Relaxed structures from a DFT study of an adlayer of CH3O on Ru(10-15)

They can include metastable forms and reference structures, such as a clean host or a free molecule. Learned potentials proposed many of the starting structures, and made any amorphous part.

A slab (C16H48O16Ru80), relaxed in rev-vdW-DF2 with the first 40 atoms held:
160
Lattice="12.5651 0 0 -1.1695 10.7792 0 0 0 25" pbc="T T F"
Ru 6.883 0.747 6
Ru 6.591 3.442 6
Ru 6.299 6.136 6
Ru 6.006 8.831 6
Ru 0.308 0.034 6.134
Ru 0.016 2.728 6.134
Ru -0.276 5.423 6.134
Ru -0.569 8.118 6.134
Ru 4.544 1.856 6.803
Ru 4.252 4.551 6.803
Ru 3.96 7.246 6.803
Ru 3.667 9.941 6.803
Ru 10.535 1.143 6.937
Ru 10.242 3.838 6.937
Ru 9.95 6.533 6.937
Ru 9.657 9.227 6.937
Ru 2.498 0.271 7.607
Ru 2.205 2.966 7.607
Ru 1.913 5.661 7.607
Ru 1.621 8.355 7.607
Ru 8.196 2.252 7.741
Ru 7.903 4.947 7.741
Ru 7.611 7.642 7.741
Ru 7.318 10.337 7.741
Ru 0.159 1.381 8.411
Ru -0.134 4.075 8.411
Ru -0.426 6.77 8.411
Ru -0.718 9.465 8.411
Ru 6.149 0.667 8.544
Ru 5.857 3.362 8.544
Ru 5.564 6.057 8.544
Ru 5.272 8.752 8.544
Ru 10.385 2.49 9.214
Ru 10.092 5.185 9.214
Ru 9.8 7.88 9.214
Ru 9.508 10.574 9.214
Ru 3.81 1.777 9.348
Ru 3.518 4.471 9.348
Ru 3.225 7.166 9.348
Ru 2.933 9.861 9.348
Ru 8.345 0.903 10.003
Ru 8.066 3.596 10.027
Ru 7.796 6.304 10.025
Ru 7.457 8.978 10.017
Ru 1.764 0.187 10.103
Ru 1.474 2.915 10.122
Ru 1.18 5.571 10.141
Ru 0.892 8.277 10.13
Ru 5.948 1.997 10.816
Ru 5.695 4.702 10.79
Ru 5.417 7.417 10.802
Ru 5.088 10.069 10.828
Ru 11.95 1.281 10.923
Ru 11.677 3.989 10.966
Ru 11.355 6.698 10.951
Ru 11.094 9.376 10.961
Ru 3.653 3.103 11.607
Ru 3.334 5.809 11.609
Ru 3.079 8.499 11.593
Ru 8.777 10.488 11.641
Ru 3.957 0.412 11.73
Ru 9.597 2.384 11.739
Ru 9.278 5.077 11.747
Ru 9.035 7.805 11.805
Ru 1.527 1.564 12.264
Ru 0.971 6.91 12.314
Ru 7.534 0.797 12.415
Ru 1.277 4.264 12.377
Ru 6.93 6.189 12.419
Ru 0.695 9.589 12.355
Ru 7.214 3.467 12.462
Ru 6.705 8.92 12.6
Ru 12.171 0.042 13.205
Ru 11.909 2.605 13.222
Ru 11.546 5.339 13.232
Ru 11.338 7.979 13.192
Ru 4.903 4.699 13.293
Ru 4.615 7.172 13.296
Ru 5.395 1.904 13.375
Ru 4.497 9.961 13.406
O 2.023 10.679 13.602
O 9.542 5.195 13.729
O 8.434 8.488 13.697
O 9.911 2.288 13.787
H 2.416 1.946 13.865
O 0.72 8.269 14.039
H 10.064 0.223 14.117
O 1.97 4.281 14.241
H 7.54 6.697 14.339
C 2.562 0.908 14.357
H 8.449 0.976 14.355
C 9.54 1.14 14.47
O 7.094 2.561 14.467
O 3.561 8.284 14.648
H 1.643 0.492 14.748
O 4.433 3.28 14.667
H 7.81 4.707 14.657
C 8.25 7.495 14.675
O 6.05 9.209 14.651
O 10.818 9.435 14.7
O 11.971 3.989 14.786
O 12.213 1.298 14.911
C 8.889 4.699 14.858
H 0.864 5.932 14.875
H 2.626 6.114 14.916
O 11.199 6.705 14.901
H 9.22 7.04 14.886
O 5.367 0.487 15.018
O 5.242 5.968 14.952
H 9.198 3.678 15.056
C 1.804 5.395 15.069
H 3.216 1.242 15.167
C 0.998 8.712 15.348
H 1.857 9.378 15.3
H 9.725 1.264 15.555
H 7.797 7.918 15.576
H 7.749 9.937 15.576
H 9.091 5.342 15.732
H 0.128 9.255 15.735
C 6.666 9.885 15.723
H 7.435 0.12 15.841
C 7.143 2.701 15.869
C 4.019 3.496 15.994
H 1.231 7.854 15.99
C 3.803 8.073 16.029
C 10.215 9.562 15.967
H 9.614 10.477 16.028
C 0.353 1.398 16.13
H 1.061 2.246 16.111
H 10.851 2.862 16.133
C 11.406 3.809 16.066
H 3.801 4.559 16.136
H 1.79 5.074 16.133
H 6.949 5.558 16.1
H 8.178 2.594 16.238
H 3.092 2.934 16.207
H 6.762 3.67 16.216
C 5.975 6.059 16.156
H 9.582 8.696 16.196
C 4.882 0.314 16.331
H 6.553 1.91 16.341
H 10.725 4.613 16.334
C 11.456 6.8 16.281
H 3.675 7.011 16.279
H 4.808 8.387 16.323
H 0.916 0.48 16.365
H 6.164 7.108 16.414
H 2.739 10.578 16.369
H -0.279 6.147 16.593
H 11.713 7.816 16.587
H 3.083 8.641 16.63
H 4.794 3.208 16.722
H 6.482 9.331 16.668
H 4.75 1.288 16.823
H -0.346 3.799 16.813
H 10.977 9.632 16.766
H 10.553 6.512 16.862
H 4.427 10.511 16.938
H 12.209 1.548 16.963
H 5.401 5.607 16.988

A slab (C17H51O17Ru80), relaxed in rev-vdW-DF2 with the first 40 atoms held:
165
Lattice="12.5651 0 0 -1.1695 10.7792 0 0 0 25" pbc="T T F"
Ru 6.883 0.747 6
Ru 6.591 3.442 6
Ru 6.299 6.136 6
Ru 6.006 8.831 6
Ru 0.308 0.034 6.134
Ru 0.016 2.728 6.134
Ru -0.276 5.423 6.134
Ru -0.569 8.118 6.134
Ru 4.544 1.856 6.803
Ru 4.252 4.551 6.803
Ru 3.96 7.246 6.803
Ru 3.667 9.941 6.803
Ru 10.535 1.143 6.937
Ru 10.242 3.838 6.937
Ru 9.95 6.533 6.937
Ru 9.657 9.227 6.937
Ru 2.498 0.271 7.607
Ru 2.205 2.966 7.607
Ru 1.913 5.661 7.607
Ru 1.621 8.355 7.607
Ru 8.196 2.252 7.741
Ru 7.903 4.947 7.741
Ru 7.611 7.642 7.741
Ru 7.318 10.337 7.741
Ru 0.159 1.381 8.411
Ru -0.134 4.075 8.411
Ru -0.426 6.77 8.411
Ru -0.718 9.465 8.411
Ru 6.149 0.667 8.544
Ru 5.857 3.362 8.544
Ru 5.564 6.057 8.544
Ru 5.272 8.752 8.544
Ru 10.385 2.49 9.214
Ru 10.092 5.185 9.214
Ru 9.8 7.88 9.214
Ru 9.508 10.574 9.214
Ru 3.81 1.777 9.348
Ru 3.518 4.471 9.348
Ru 3.225 7.166 9.348
Ru 2.933 9.861 9.348
Ru 8.341 0.906 10.018
Ru 8.052 3.609 10.006
Ru 7.765 6.309 9.987
Ru 7.468 8.991 10.022
Ru 1.782 0.182 10.107
Ru 1.476 2.884 10.098
Ru 1.196 5.597 10.133
Ru 0.901 8.278 10.121
Ru 5.959 2.015 10.844
Ru 5.676 4.702 10.77
Ru 5.362 7.422 10.828
Ru 5.127 10.101 10.765
Ru 11.962 1.305 10.986
Ru 11.677 3.968 11.008
Ru 11.359 6.687 10.96
Ru 11.076 9.38 10.974
Ru 3.943 0.472 11.646
Ru 3.68 3.086 11.573
Ru 3.049 8.491 11.64
Ru 9.589 2.401 11.681
Ru 9.321 5.092 11.74
Ru 9.066 7.826 11.693
Ru 8.814 10.495 11.681
Ru 3.339 5.89 11.752
Ru 1.606 1.532 12.267
Ru 1.322 4.215 12.276
Ru 0.932 6.97 12.326
Ru 0.684 9.65 12.311
Ru 7.267 3.575 12.422
Ru 6.927 6.222 12.386
Ru 7.496 0.837 12.469
Ru 6.729 8.886 12.552
Ru 11.566 5.319 13.185
Ru 4.318 10.079 13.243
Ru 11.06 10.706 13.234
Ru 4.98 4.618 13.284
Ru 11.264 8.099 13.267
Ru 5.384 1.931 13.522
Ru 4.845 7.456 13.471
O 7.815 10.423 13.487
O 10.167 2.417 13.646
Ru 12.133 2.735 13.598
O 2.92 4.941 13.601
O 8.664 4.646 13.69
O 1.554 2.736 13.936
O 1.347 9.582 14.105
H 8.386 6.648 14.155
O 10.338 6.572 14.34
H 6.892 5.575 14.355
C 8.005 5.647 14.417
O 0.271 7.171 14.372
O 6.694 0.56 14.527
O 6.293 3.494 14.634
H 8.993 9.216 14.568
H 8.455 2.393 14.724
H 1.327 5.446 14.749
C 2.402 5.621 14.738
H 2.64 6.682 14.674
O 6.343 8.439 14.653
O 3.68 8.764 14.722
C 8.507 10.189 14.678
H 10.429 0.194 14.799
H 1.472 0.352 14.949
C 9.524 2.547 14.895
O 11.2 9.363 14.933
O 12.124 1.272 15.037
H 3.245 3.098 14.98
H 3.268 0.446 15.053
O 12.078 4.262 15.056
O 4.984 6.02 15.054
C 1.223 10.555 15.082
C 2.196 2.86 15.178
H 9.681 3.544 15.322
H 8.175 5.506 15.492
H 1.747 8.052 15.515
H 7.836 10.184 15.537
O 4.584 1.544 15.608
H 9.917 1.796 15.596
H 2.828 5.189 15.637
C 0.775 7.579 15.637
H 8.106 7.998 15.647
H 2.149 1.919 15.711
C 10.313 6.385 15.731
H 1.718 3.644 15.757
C 7.022 7.928 15.771
C 7.056 0.518 15.904
H 10.206 5.316 15.937
C 6.572 3.624 16.018
H 6.767 6.884 15.956
H 7.951 1.123 16.08
H 0.106 8.311 16.086
C 3.834 9.079 16.097
H 1.184 10.074 16.082
H 7.585 3.255 16.242
H 11.204 6.776 16.231
H 9.433 6.87 16.175
C 10.571 9.312 16.198
H 3.691 10.16 16.23
H 6.09 10.26 16.178
H 6.536 4.68 16.306
H 0.863 6.706 16.308
H 9.842 8.509 16.288
C -0.136 1.323 16.416
C 4.611 6.014 16.422
H 10.033 10.236 16.427
H 6.232 0.899 16.506
C -0.456 4.299 16.469
H 4.812 8.779 16.491
H 5.856 3.073 16.626
H 3.73 6.636 16.628
H 0.455 0.449 16.716
H 0.454 2.195 16.685
H 6.764 8.508 16.682
H 3.061 8.558 16.688
H 4.383 4.985 16.752
H -0.477 5.332 16.827
C 4.124 1.812 16.881
H 11.26 3.758 16.928
H 0.472 3.88 16.885
H 11.501 1.348 17.022
H 3.756 2.854 17.046
H 11.326 9.169 16.995
H 5.427 6.382 17.071
H 3.283 1.14 17.178
H 4.91 1.651 17.663

A slab (C17H51O17Ru80), relaxed in rev-vdW-DF2 with the first 40 atoms held:
165
Lattice="12.5651 0 0 -1.1695 10.7792 0 0 0 25" pbc="T T F"
Ru 6.883 0.747 6
Ru 6.591 3.442 6
Ru 6.299 6.136 6
Ru 6.006 8.831 6
Ru 0.308 0.034 6.134
Ru 0.016 2.728 6.134
Ru -0.276 5.423 6.134
Ru -0.569 8.118 6.134
Ru 4.544 1.856 6.803
Ru 4.252 4.551 6.803
Ru 3.96 7.246 6.803
Ru 3.667 9.941 6.803
Ru 10.535 1.143 6.937
Ru 10.242 3.838 6.937
Ru 9.95 6.533 6.937
Ru 9.657 9.227 6.937
Ru 2.498 0.271 7.607
Ru 2.205 2.966 7.607
Ru 1.913 5.661 7.607
Ru 1.621 8.355 7.607
Ru 8.196 2.252 7.741
Ru 7.903 4.947 7.741
Ru 7.611 7.642 7.741
Ru 7.318 10.337 7.741
Ru 0.159 1.381 8.411
Ru -0.134 4.075 8.411
Ru -0.426 6.77 8.411
Ru -0.718 9.465 8.411
Ru 6.149 0.667 8.544
Ru 5.857 3.362 8.544
Ru 5.564 6.057 8.544
Ru 5.272 8.752 8.544
Ru 10.385 2.49 9.214
Ru 10.092 5.185 9.214
Ru 9.8 7.88 9.214
Ru 9.508 10.574 9.214
Ru 3.81 1.777 9.348
Ru 3.518 4.471 9.348
Ru 3.225 7.166 9.348
Ru 2.933 9.861 9.348
Ru 8.352 0.897 9.981
Ru 8.055 3.619 9.996
Ru 7.772 6.304 10.002
Ru 7.478 8.991 10.006
Ru 1.458 2.893 10.114
Ru 1.196 5.581 10.149
Ru 0.895 8.279 10.122
Ru 1.776 0.196 10.168
Ru 5.972 2.017 10.796
Ru 5.679 4.723 10.777
Ru 5.386 7.393 10.845
Ru 5.104 10.078 10.771
Ru 11.371 6.691 10.927
Ru 11.969 1.325 10.984
Ru 11.681 3.962 10.971
Ru 11.088 9.379 10.951
Ru 9.567 2.406 11.644
Ru 3.672 3.108 11.58
Ru 3.077 8.483 11.615
Ru 4.022 0.421 11.683
Ru 9.294 5.096 11.73
Ru 9.056 7.803 11.696
Ru 8.767 10.494 11.726
Ru 3.321 5.846 11.792
Ru 1.281 4.202 12.324
Ru 0.911 6.964 12.312
Ru 7.557 0.797 12.379
Ru 1.551 1.639 12.363
Ru 7.219 3.548 12.406
Ru 6.983 6.217 12.43
Ru 0.653 9.496 12.389
Ru 6.742 8.886 12.507
Ru 11.522 5.333 13.141
Ru 11.209 8.031 13.159
Ru 11.032 10.727 13.191
Ru 5.406 2.008 13.336
Ru 5.013 4.585 13.317
Ru 4.469 9.99 13.27
O 2.793 0.326 13.381
Ru 4.833 7.471 13.437
O 10.017 2.347 13.58
Ru 11.993 2.651 13.554
O 7.859 10.465 13.595
O 2.864 5.024 13.679
O 9.544 5.075 13.76
O 1.346 2.874 14.094
O 0.693 8.23 14.071
H 7.61 5.606 14.289
H 8.88 6.941 14.347
H 8.181 2.208 14.417
O 6.397 3.482 14.516
C 8.689 5.876 14.513
O 6.385 0.613 14.606
H 1.252 5.937 14.565
O 6.251 8.494 14.619
C 3.237 0.655 14.708
H 3.685 1.673 14.709
C 9.194 2.493 14.718
C 2.334 5.864 14.713
H 2.789 6.855 14.689
O 3.575 8.73 14.743
H 9.186 9.421 14.744
H 10.504 0.42 14.842
C 8.62 10.36 14.778
O 5.092 5.948 14.902
O -0.428 5.052 15.003
O -0.75 10.649 14.991
H 2.808 10.706 15.03
H 9.211 3.526 15.068
O 10.584 7.929 15.085
H 2.365 0.651 15.362
H 9.524 1.833 15.522
O 11.716 2.201 15.457
C 1.715 3.042 15.465
H 2.802 3.189 15.54
H 8.043 8.129 15.544
C 0.859 8.44 15.457
H 8.798 5.642 15.589
H 2.493 5.376 15.676
C 6.982 7.964 15.703
H 1.386 9.373 15.654
H 7.954 10.39 15.655
H 1.155 3.898 15.844
H 6.805 6.891 15.826
C 6.659 3.616 15.922
H 1.415 7.604 15.895
H -0.135 8.484 15.899
C 6.607 0.564 16.016
H 1.449 2.154 16.038
H 6.853 4.671 16.142
C 3.758 8.805 16.148
H 7.555 3.05 16.193
C 11.909 5.65 16.245
H -0.421 6.711 16.23
H 7.498 1.159 16.256
C 4.692 5.729 16.26
H 5.654 10.307 16.291
C -1.074 10.746 16.347
H 4.352 4.689 16.394
C 10.123 7.997 16.4
H 11.581 0.062 16.54
H 5.784 3.222 16.481
H 4.785 8.584 16.457
H 3.481 9.8 16.533
H 5.736 0.969 16.572
H 10.633 3.578 16.614
H 10.865 5.539 16.586
H 3.896 6.409 16.566
H 3.095 8.082 16.647
H 6.703 8.477 16.645
H 9.557 8.92 16.616
C 11.361 2.757 16.685
H 9.468 7.143 16.662
H 0.585 0.833 16.825
O 4.206 2.256 16.904
H 5.545 5.901 16.937
H -0.711 9.855 16.886
H -0.008 5.169 17.003
H 10.954 7.972 17.131
H -0.326 3.122 17.249
H 10.892 1.963 17.304
C 3.688 2.627 18.119
H 2.629 3.002 18.053
H 4.258 3.456 18.616
H 3.659 1.793 18.862

A slab (C17H51O17Ru80), relaxed in rev-vdW-DF2 with the first 40 atoms held:
165
Lattice="12.5651 0 0 -1.1695 10.7792 0 0 0 25" pbc="T T F"
Ru 6.883 0.747 6
Ru 6.591 3.442 6
Ru 6.299 6.136 6
Ru 6.006 8.831 6
Ru 0.308 0.034 6.134
Ru 0.016 2.728 6.134
Ru -0.276 5.423 6.134
Ru -0.569 8.118 6.134
Ru 4.544 1.856 6.803
Ru 4.252 4.551 6.803
Ru 3.96 7.246 6.803
Ru 3.667 9.941 6.803
Ru 10.535 1.143 6.937
Ru 10.242 3.838 6.937
Ru 9.95 6.533 6.937
Ru 9.657 9.227 6.937
Ru 2.498 0.271 7.607
Ru 2.205 2.966 7.607
Ru 1.913 5.661 7.607
Ru 1.621 8.355 7.607
Ru 8.196 2.252 7.741
Ru 7.903 4.947 7.741
Ru 7.611 7.642 7.741
Ru 7.318 10.337 7.741
Ru 0.159 1.381 8.411
Ru -0.134 4.075 8.411
Ru -0.426 6.77 8.411
Ru -0.718 9.465 8.411
Ru 6.149 0.667 8.544
Ru 5.857 3.362 8.544
Ru 5.564 6.057 8.544
Ru 5.272 8.752 8.544
Ru 10.385 2.49 9.214
Ru 10.092 5.185 9.214
Ru 9.8 7.88 9.214
Ru 9.508 10.574 9.214
Ru 3.81 1.777 9.348
Ru 3.518 4.471 9.348
Ru 3.225 7.166 9.348
Ru 2.933 9.861 9.348
Ru 8.349 0.893 10.004
Ru 8.052 3.608 9.976
Ru 7.775 6.289 10.001
Ru 7.474 8.985 10.016
Ru 1.764 0.198 10.123
Ru 1.476 2.882 10.12
Ru 1.186 5.585 10.147
Ru 0.885 8.273 10.119
Ru 5.988 2 10.786
Ru 5.672 4.717 10.795
Ru 5.388 7.408 10.815
Ru 5.113 10.079 10.775
Ru 11.979 1.34 10.973
Ru 11.656 3.975 10.989
Ru 11.373 6.707 10.966
Ru 11.103 9.382 10.962
Ru 3.945 0.482 11.565
Ru 3.668 3.117 11.608
Ru 3.056 8.489 11.572
Ru 9.575 2.392 11.665
Ru 3.379 5.826 11.668
Ru 9.088 7.809 11.689
Ru 8.738 10.468 11.734
Ru 9.292 5.094 11.768
Ru 1.584 1.566 12.326
Ru 1.277 4.166 12.306
Ru 0.928 6.963 12.348
Ru 0.789 9.665 12.302
Ru 7.499 0.79 12.425
Ru 7.27 3.568 12.398
Ru 6.947 6.233 12.413
Ru 6.76 8.955 12.504
Ru 11.1 10.71 13.126
Ru 11.487 5.299 13.189
Ru 11.372 8.125 13.235
Ru 5.329 1.833 13.284
Ru 4.257 10.06 13.29
Ru 5.059 4.608 13.359
O 10.154 2.289 13.602
O 2.758 6.486 13.616
Ru 4.678 7.173 13.641
Ru 12.125 2.633 13.708
O 8.545 4.456 13.733
O 7.864 10.328 13.671
O 2.095 9.877 13.922
O 1.56 2.773 14.131
O 6.678 7.585 14.11
H 1.378 5.147 14.333
H 3.296 1.093 14.369
O 10.284 6.753 14.357
O 0.355 7.242 14.428
H 8.338 2.314 14.544
H 3.089 4.61 14.492
O 6.541 0.659 14.558
C 2.409 5.465 14.556
H 9.142 9.04 14.641
H 10.649 -0.001 14.849
C 2.953 0.141 14.818
C 9.403 2.297 14.798
O 4.956 3.135 14.789
O 11.493 9.569 14.819
C 8.678 10.025 14.781
C 8.107 5.066 14.929
H 8.43 6.1 14.916
O 4.36 8.781 14.941
H 1.865 0.205 14.965
O 11.68 4.292 14.991
H 7.018 5.018 15.025
H 2.164 7.893 15.116
O 4.98 5.843 15.188
H 9.622 1.402 15.379
O 12.06 1.5 15.416
H 9.664 3.174 15.399
C 1.123 7.861 15.436
H 3.123 2.541 15.473
C 2.047 2.729 15.48
C 6.973 7.732 15.508
H 2.411 5.875 15.566
H 8.047 7.846 15.634
H 0.82 8.891 15.618
H 8.09 10.054 15.71
H 3.463 0.043 15.794
H 6.767 2.792 15.765
H 8.557 4.555 15.801
C 10.397 6.874 15.763
C 6.937 0.47 15.918
H 6.454 8.61 15.889
H 1.524 1.947 16.038
C 5.738 3.079 15.994
H 1.881 3.694 15.967
H 6.637 6.846 16.047
H 6.145 10.229 16.012
H 11.432 6.997 16.087
H 9.827 7.748 16.112
H 7.754 1.156 16.178
H 0.28 5.533 16.19
H 9.979 5.984 16.249
C 11.341 9.706 16.215
C -0.35 4.639 16.261
C 3.979 8.927 16.306
H 1.021 7.291 16.384
H 5.781 4.062 16.46
C 4.473 5.784 16.515
H 10.294 9.861 16.521
H 6.106 0.618 16.618
H 3.113 8.309 16.572
H 3.698 9.964 16.551
H -0.632 10.567 16.558
C 11.588 1.78 16.712
H 5.243 2.353 16.676
H 0.243 3.822 16.674
H 3.933 4.841 16.7
H 3.792 6.614 16.728
H -0.85 8.817 16.738
H 10.968 2.683 16.792
H 11.402 4.834 16.977
H 4.815 8.644 16.971
H 10.957 0.944 17.073
H 5.305 5.851 17.242
H -0.138 1.879 17.433
O 4.31 0.887 17.521
H 2.308 0.63 18.045
C 3.249 1.175 18.334
H 2.97 2.265 18.33
H 3.426 0.917 19.406

A slab (C17H51O17Ru80), relaxed in rev-vdW-DF2 with the first 40 atoms held:
165
Lattice="12.5651 0 0 -1.1695 10.7792 0 0 0 25" pbc="T T F"
Ru 6.883 0.747 6
Ru 6.591 3.442 6
Ru 6.299 6.136 6
Ru 6.006 8.831 6
Ru 0.308 0.034 6.134
Ru 0.016 2.728 6.134
Ru -0.276 5.423 6.134
Ru -0.569 8.118 6.134
Ru 4.544 1.856 6.803
Ru 4.252 4.551 6.803
Ru 3.96 7.246 6.803
Ru 3.667 9.941 6.803
Ru 10.535 1.143 6.937
Ru 10.242 3.838 6.937
Ru 9.95 6.533 6.937
Ru 9.657 9.227 6.937
Ru 2.498 0.271 7.607
Ru 2.205 2.966 7.607
Ru 1.913 5.661 7.607
Ru 1.621 8.355 7.607
Ru 8.196 2.252 7.741
Ru 7.903 4.947 7.741
Ru 7.611 7.642 7.741
Ru 7.318 10.337 7.741
Ru 0.159 1.381 8.411
Ru -0.134 4.075 8.411
Ru -0.426 6.77 8.411
Ru -0.718 9.465 8.411
Ru 6.149 0.667 8.544
Ru 5.857 3.362 8.544
Ru 5.564 6.057 8.544
Ru 5.272 8.752 8.544
Ru 10.385 2.49 9.214
Ru 10.092 5.185 9.214
Ru 9.8 7.88 9.214
Ru 9.508 10.574 9.214
Ru 3.81 1.777 9.348
Ru 3.518 4.471 9.348
Ru 3.225 7.166 9.348
Ru 2.933 9.861 9.348
Ru 8.351 0.905 9.998
Ru 8.057 3.603 9.979
Ru 7.768 6.306 9.992
Ru 7.474 8.99 10.029
Ru 1.772 0.19 10.118
Ru 1.474 2.884 10.111
Ru 1.186 5.595 10.136
Ru 0.892 8.281 10.123
Ru 5.969 2.006 10.781
Ru 5.681 4.718 10.773
Ru 5.375 7.411 10.827
Ru 5.126 10.094 10.761
Ru 11.97 1.3 10.997
Ru 11.684 3.966 11.009
Ru 11.35 6.682 10.967
Ru 11.073 9.377 10.974
Ru 3.94 0.461 11.614
Ru 3.686 3.096 11.57
Ru 3.047 8.487 11.621
Ru 9.599 2.403 11.69
Ru 3.336 5.895 11.732
Ru 9.054 7.823 11.708
Ru 8.8 10.504 11.701
Ru 9.315 5.069 11.761
Ru 1.617 1.552 12.296
Ru 1.339 4.229 12.288
Ru 0.906 6.98 12.334
Ru 0.685 9.662 12.312
Ru 7.529 0.838 12.406
Ru 7.262 3.561 12.376
Ru 6.958 6.223 12.399
Ru 6.728 8.866 12.571
Ru 11.56 5.295 13.191
Ru 5.375 1.834 13.313
Ru 5.009 4.697 13.299
Ru 11.23 8.092 13.256
Ru 4.317 10.103 13.256
Ru 11.064 10.704 13.27
Ru 4.835 7.36 13.43
O 7.747 10.465 13.502
Ru 12.204 2.724 13.637
O 2.877 4.962 13.619
O 10.217 2.422 13.676
O 8.532 4.462 13.721
O 1.633 2.619 14.071
O 1.439 9.664 14.089
H 8.144 6.401 14.311
O 10.262 6.527 14.305
O 0.222 7.229 14.38
C 7.921 5.358 14.62
H 2.57 6.728 14.642
O 6.352 8.376 14.624
O 3.729 8.675 14.639
O 6.446 0.579 14.673
H 6.846 5.189 14.708
C 2.349 5.665 14.744
H 8.804 9.293 14.725
H 8.568 2.122 14.841
O 5.193 3.231 14.769
H 1.277 5.474 14.773
C 8.357 10.282 14.752
H 10.311 0.25 14.867
H 1.768 0.543 14.933
H 3.55 0.56 14.852
C 9.593 2.501 14.949
O 11.092 9.349 14.929
O 12.159 1.202 15.01
H 3.319 3.281 15.01
C 1.487 10.695 15.012
O 12.085 4.228 15.061
O 4.979 5.962 15.068
C 2.35 2.865 15.275
H 9.567 3.527 15.328
H 8.127 7.831 15.544
H 1.711 8.133 15.472
H 7.033 2.814 15.641
H 8.335 5.23 15.634
C 0.732 7.694 15.623
H 7.625 10.363 15.559
H 10.141 1.878 15.669
H 2.78 5.277 15.66
C 10.341 6.356 15.706
C 7.053 7.895 15.74
H 2.562 1.969 15.873
C 6.051 3.208 15.914
H 1.802 3.589 15.876
H 10.281 5.291 15.928
H 6.704 6.901 16.028
H 0.096 8.483 16.025
H 1.556 10.298 16.041
C 6.66 0.432 16.082
H 11.256 6.769 16.137
C 3.828 8.8 16.052
H 9.481 6.821 16.202
C 10.465 9.284 16.2
H 6.207 4.215 16.297
H 0.791 6.856 16.341
H 9.693 8.52 16.256
H 5.808 10.182 16.26
H 7.481 1.094 16.401
C 0.042 1.192 16.358
C 4.666 5.78 16.443
H 4.829 8.563 16.427
H 3.536 9.809 16.365
C 12.102 4.208 16.479
H 3.12 8.105 16.526
H 9.986 10.23 16.466
H 0.563 0.257 16.588
H 0.75 1.99 16.564
H 4.286 4.766 16.643
H 6.92 8.575 16.606
H 5.756 0.664 16.673
H 5.544 2.59 16.673
H 3.905 6.49 16.786
H 0.399 3.664 16.88
H 11.191 3.748 16.907
H -0.377 5.231 16.866
H 11.745 1.308 17.043
H 11.212 9.061 16.984
H 5.557 5.926 17.084
O 3.934 1.347 17.389
H 2.451 2.418 18.389
C 3.527 2.094 18.457
H 4.11 3.047 18.595
H 3.604 1.556 19.435
